Relaxed surfaces of ScAl3O6 (R3)

Miller indices refer to the conventional cell with roughly a = 4.9 Å, c = 13.3 Å. A slab's termination, or an adsorbate's site, needn't be the most stable one. Unless it was free, the lattice is the bulk crystal's, which may come from another functional.

A (0001) slab (9 Al, 18 O and 3 Sc atoms), relaxed in r2SCAN with the first 10 atoms held:
30
Lattice="4.912 0 0 -2.456 4.2539 0 0 0 27.4418" pbc="T T F"
Sc 0 2.836 11.858
O 1.427 0.163 12.563
O 4.057 1.154 12.563
O 1.884 2.937 12.563
Al 2.456 1.418 13.46
Al 0 0 13.888
O 3.198 0.06 14.701
O 0.909 1.455 14.701
O 3.262 2.739 14.701
Al 0 2.836 15.584
Sc 0 0 7.964
O 1.897 0.03 8.183
O 3.937 1.627 8.183
O 1.534 2.596 8.183
Al 0 2.836 9.082
Al 2.456 1.418 9.276
O 0.737 1.453 10.295
O -1.566 2.889 10.295
O 0.829 4.166 10.295
Al 0 0 11.163
Sc 2.456 1.418 16.189
O -0.611 1.506 17.032
O 1.458 2.972 17.032
O -0.847 4.03 17.032
Al 0 0 18.049
Al 0 2.836 18.283
O 0.764 1.388 19.162
O -1.636 2.898 19.162
O 0.872 4.222 19.162
Al 2.456 1.418 19.361

A (01-12) slab (9 Al, 18 O and 3 Sc atoms), relaxed in r2SCAN with the first 10 atoms held:
30
Lattice="4.912 0 0 0 5.2413 0 0 0 24.3099" pbc="T T F"
O 3.262 1.139 11.027
O 4.057 3.725 11.204
Al 0 1.934 11.424
Al 2.456 4.622 11.468
O 1.427 3.189 12.038
O 0.909 0.444 12.108
Al 0 4.214 12.891
Sc 2.456 1.74 12.985
O 4.34 2.388 13.282
O 3.198 4.93 13.281
O 0.823 3.318 7.579
O 1.505 0.678 7.65
Al 0.09 1.702 8.001
Al 2.281 4.271 7.97
O 3.822 0.265 8.324
O 3.363 2.763 8.454
Al 2.436 1.286 9.242
Sc 4.855 4.085 9.342
O 1.88 4.664 9.749
O 0.728 1.951 9.753
O 0.79 4.106 14.624
O 1.561 1.405 14.718
Al 2.481 4.85 15.018
Al 4.877 2.3 15.06
O 3.876 0.868 15.707
O 3.344 3.352 15.748
Al 2.317 1.866 16.298
Sc 0.131 4.578 16.596
O 0.795 2.695 16.79
O 1.852 0.176 16.881

A (01-15) slab (15 Al, 30 O and 5 Sc atoms), relaxed in r2SCAN with the first 19 atoms held:
50
Lattice="4.912 0 0 2.456 8.3484 0 0 0 25.9829" pbc="T T F"
O 3.365 6.478 11.205
Al 2.456 8.118 11.226
Al 2.456 4.814 11.283
O 4.057 1.482 11.795
O 5.654 5.293 11.942
O 1.427 0.64 12.318
Al 2.456 2.179 12.418
Sc 4.912 7.273 12.554
O 3.262 3.957 12.773
O 6.796 7.731 13.1
Al 4.912 1.201 13.529
O 0.909 2.866 13.451
Al 4.912 4.505 13.472
O 4.057 6.218 14.041
O 3.198 1.681 14.188
O 6.339 5.376 14.564
Al 2.456 6.915 14.664
Sc 2.456 3.66 14.8
O 0.806 0.344 15.019
O 2.787 4.36 7.367
O 6.423 8.029 7.717
Sc 2.471 6.102 7.969
Al 4.75 1.138 8.231
O 5.66 2.617 8.329
O 4.287 6.713 8.616
Al 2.323 3.409 8.758
O 3.236 1.741 8.978
Al 4.979 8.325 9.074
O 1.537 5.114 9.536
O 0.766 0.52 9.705
O 3.836 4.292 10.05
Al 4.866 5.805 10.107
Sc 4.914 2.668 10.34
O 5.737 7.571 10.555
O 1.854 3.022 10.922
O 4.329 4.096 15.396
Al 2.419 0.707 15.6
O 5.885 7.583 15.72
Al 4.934 5.965 15.759
O 1.7 2.829 16.396
O 3.255 6.397 16.411
Al 4.995 3.559 16.969
O 5.692 5.169 17.28
Sc 2.641 8.293 17.38
O 2.144 0.695 17.474
O 4.432 1.943 17.46
Al 2.755 2.344 17.751
Al 2.429 5.572 17.86
O 3.234 4.012 18.168
O 2.355 7.045 18.749

A (2-1-13) slab (15 Al, 30 O and 5 Sc atoms), relaxed in r2SCAN with the first 17 atoms held:
50
Lattice="5.2413 0 0 2.3017 8.1906 0 0 0 25.2955" pbc="T T F"
O 3.441 0.444 10.673
O 5.047 6.046 10.729
O 4.292 3.174 10.819
Sc 1.102 2.636 11.409
Al 6.537 5.527 11.741
O 3.087 4.855 12.312
O 4.052 7.973 12.465
Al 3.577 0.468 12.566
O 2.551 2.124 12.711
Al 3.984 3.299 12.775
O 5.742 4.216 12.819
O 5.047 1.628 12.874
O 6.594 6.946 12.965
Sc 3.404 6.408 13.555
Al 1.296 1.109 13.886
O 3.087 0.436 14.458
O 4.052 3.554 14.61
O 6.221 5.614 8.002
O 4.836 0.629 8.101
Al 4.566 5.963 8.168
O 2.675 2.356 8.433
O 5.585 2.924 8.387
Al 1.266 1.244 8.454
O 4.387 7.652 8.515
Al 1.736 4.016 8.586
O 3.418 4.839 8.634
Al 4.228 2.103 9.24
Sc 6.591 7.394 9.265
O 0.884 1.044 10.205
O 1.754 4.234 10.38
Al 3.563 4.881 10.534
O 2.614 6.571 10.566
Al 4.075 7.725 10.699
Al 5.818 4.216 14.691
O 4.846 5.907 14.942
Al 6.293 7.081 14.861
O 2.792 7.986 14.895
O 1.262 2.532 15.042
O 2.06 5.378 14.96
Sc 3.472 1.786 16.018
Al 3.428 4.73 16.004
O 5.33 4.187 16.748
O 6.452 7.341 16.674
Al 2.915 8.065 16.753
Al 1.1 2.588 16.878
O 2.655 3.495 17.03
O 2.031 0.932 17.085
O 4.983 1.488 17.223
O 3.54 6.33 17.236
Sc 5.412 5.995 17.476

A (2-1-16) slab (42 Al, 84 O and 14 Sc atoms), relaxed in r2SCAN with the first 56 atoms held:
140
Lattice="8.7021 0 0 2.3884 12.9048 0 0 0 26.6872" pbc="T T F"
O 6.562 5.446 11.036
O 3.405 11.898 11.036
Sc 3.821 2.326 11.943
Sc 9.366 8.778 11.943
O 8.875 1.642 11.963
O 4.008 6.031 12.005
O 5.718 8.095 11.963
O 9.553 12.484 12.005
O 2.131 3.729 12.074
Al 2.154 5.627 12.072
O 7.676 10.182 12.074
Al 7.699 12.08 12.072
Al 6.943 1.512 12.391
O 6.726 3.353 12.371
Al 3.786 7.964 12.391
O 3.569 9.806 12.371
Al 5.324 4.773 12.45
O 8.951 5.743 12.488
Al 2.167 11.225 12.45
O 5.794 12.196 12.488
O 5.176 1.028 12.676
O 2.019 7.481 12.676
O 2.621 1.614 13.646
O 4.332 3.677 13.603
Sc 7.98 4.36 13.583
O 8.167 8.066 13.646
O 9.877 10.13 13.603
Sc 4.823 10.813 13.583
Al 0.768 1.21 13.713
O 6.29 5.764 13.715
Al 6.313 7.662 13.713
O 3.133 12.216 13.715
Al 2.4 3.547 14.031
O 2.183 5.388 14.011
Al 7.945 9.999 14.031
O 7.728 11.841 14.011
Al 3.938 0.355 14.091
O 7.564 1.326 14.128
Al 9.483 6.808 14.091
O 4.408 7.778 14.128
O 0.632 3.063 14.316
O 6.178 9.515 14.316
O 8.491 5.712 15.243
Sc 3.436 6.395 15.224
O 5.334 12.164 15.243
Sc 8.982 12.848 15.224
O 6.78 3.649 15.286
O 3.624 10.101 15.286
O 4.903 1.346 15.355
Al 4.927 3.245 15.353
O 1.746 7.799 15.355
Al 10.472 9.697 15.353
O 0.796 0.971 15.652
Al 6.559 5.581 15.671
O 6.341 7.423 15.652
Al 3.402 12.034 15.671
O 5.334 10.497 7.311
O 8.072 12.781 7.91
Al 3.924 11.44 8.041
O 4.444 7.387 8.118
Al 5.018 9.007 8.239
O 2.181 11.772 8.334
Sc 7.016 11.324 8.434
O 8.521 9.935 8.547
O 4.108 2.098 8.615
O 3.098 5.399 8.59
O 10.195 8.141 8.556
O 8.039 6.296 8.743
O 4.988 12.646 8.722
O 5.778 4.34 8.756
Sc 1.118 4.917 8.832
O 3.481 9.853 8.755
Al 10.281 10.047 8.836
Al 8.383 8.115 8.891
Al 2.418 1.526 9.04
Al 4.015 3.884 9.146
Sc 5.949 6.262 9.124
O 6.517 8.497 9.06
Al 5.355 0.979 9.186
O 0.629 1.541 9.245
Al 2.912 7.148 9.18
O 2.206 3.331 9.418
Sc 8.275 0.165 10.049
O 6.621 1.739 10.202
O 8.498 4.022 10.246
O 5.448 10.443 10.349
O 7.134 12.504 10.305
Al 6.619 3.651 10.391
O 1.482 6.095 10.367
O 3.522 8.138 10.525
Al 3.603 9.958 10.6
O 8.138 7.878 10.7
O 10.365 10.141 10.673
O 2.619 1.241 10.793
Al 1.054 2.736 10.848
O 4.729 3.686 10.829
Al 8.298 5.973 10.849
Al 5.206 12.326 10.788
Al 6.614 9.124 10.939
Al 8.147 2.391 15.734
Al 4.971 8.854 15.71
O 3.021 3.332 15.796
O 8.506 9.723 15.803
O 4.799 5.096 15.938
O 10.312 11.511 15.891
O 7.2 1.2 16.819
O 3.989 7.736 16.79
Al 6.046 11.782 16.791
O 8.977 3.467 16.986
Al 9.062 5.315 16.963
O 2.283 5.734 16.984
O 5.853 9.969 16.985
O 7.829 12.167 16.968
Sc 7.617 8.24 17.164
Sc 1.884 2.247 17.318
O 5.068 3.011 17.3
O 1.753 9.453 17.279
Al 3.558 4.448 17.393
O 7.199 5.329 17.414
Al 2.061 7.628 17.387
Al 9.048 10.803 17.395
O 3.958 11.674 17.361
Al 5.329 1.199 17.531
O 9.08 7.052 17.69
O 3.489 0.46 17.868
Al 7.789 0.585 18.502
O 2.694 3.418 18.499
Sc 6.183 4.066 18.481
Al 4.514 7.215 18.481
O 7.911 9.885 18.497
O 4.671 5.436 18.593
Sc 2.952 10.224 18.625
O 10.141 11.676 18.633
O 0.828 0.897 18.848
O 5.985 8.093 18.819
Al 6.174 9.831 18.805
Al 4.515 12.623 18.752
O 3.046 8.106 18.998
O 6.342 1.469 19.061
O 4.99 11.008 19.496
